Relaxed crystal structures

Ba2InIrO6 (P-3m1), relaxed in r2SCAN:
{"group": "P-3m1", "cell": {"a": 5.876, "c": 14.529}, "sites": [["Ba", "2c", 0, 0, 0.2464], ["Ba", "2d", "1/3", "2/3", 0.0931], ["Ba", "2d", "1/3", "2/3", 0.4036], ["In", "1a", 0, 0, 0], ["In", "2d", "1/3", "2/3", 0.6517], ["Ir", "1b", 0, 0, 0.5], ["Ir", "2d", "1/3", "2/3", 0.8424], ["O", "6i", 0.1576, 0.8424, 0.5772], ["O", "6i", 0.1711, 0.8289, 0.9152], ["O", "6i", 0.5125, 0.4875, 0.2426]]}

Ba2InSbO6 (P-3m1), no spin, relaxed in r2SCAN:
{"group": "P-3m1", "cell": {"a": 5.923, "c": 14.622}, "sites": [["Ba", "2c", 0, 0, 0.2479], ["Ba", "2d", "1/3", "2/3", 0.0943], ["Ba", "2d", "1/3", "2/3", 0.3936], ["In", "1a", 0, 0, 0], ["In", "2d", "1/3", "2/3", 0.6484], ["Sb", "1b", 0, 0, 0.5], ["Sb", "2d", "1/3", "2/3", 0.8432], ["O", "6i", 0.1555, 0.8445, 0.5794], ["O", "6i", 0.1719, 0.8281, 0.916], ["O", "6i", 0.5132, 0.4868, 0.2441]]}

BaCuSi2O6 (I41/acd), relaxed in r2SCAN:
{"group": "I4_1/acd", "origin": 2, "cell": {"a": 9.971, "c": 22.551}, "sites": [["Ba", "16e", 0.2363, 0, 0.25], ["Cu", "16d", 0, 0.25, 0.0659], ["Si", "32g", 0.0014, 0.0258, 0.8746], ["O", "32g", 0.0326, 0.0593, 0.0666], ["O", "32g", 0.0349, 0.058, 0.6847], ["O", "32g", 0.1268, 0.122, 0.3578]]}
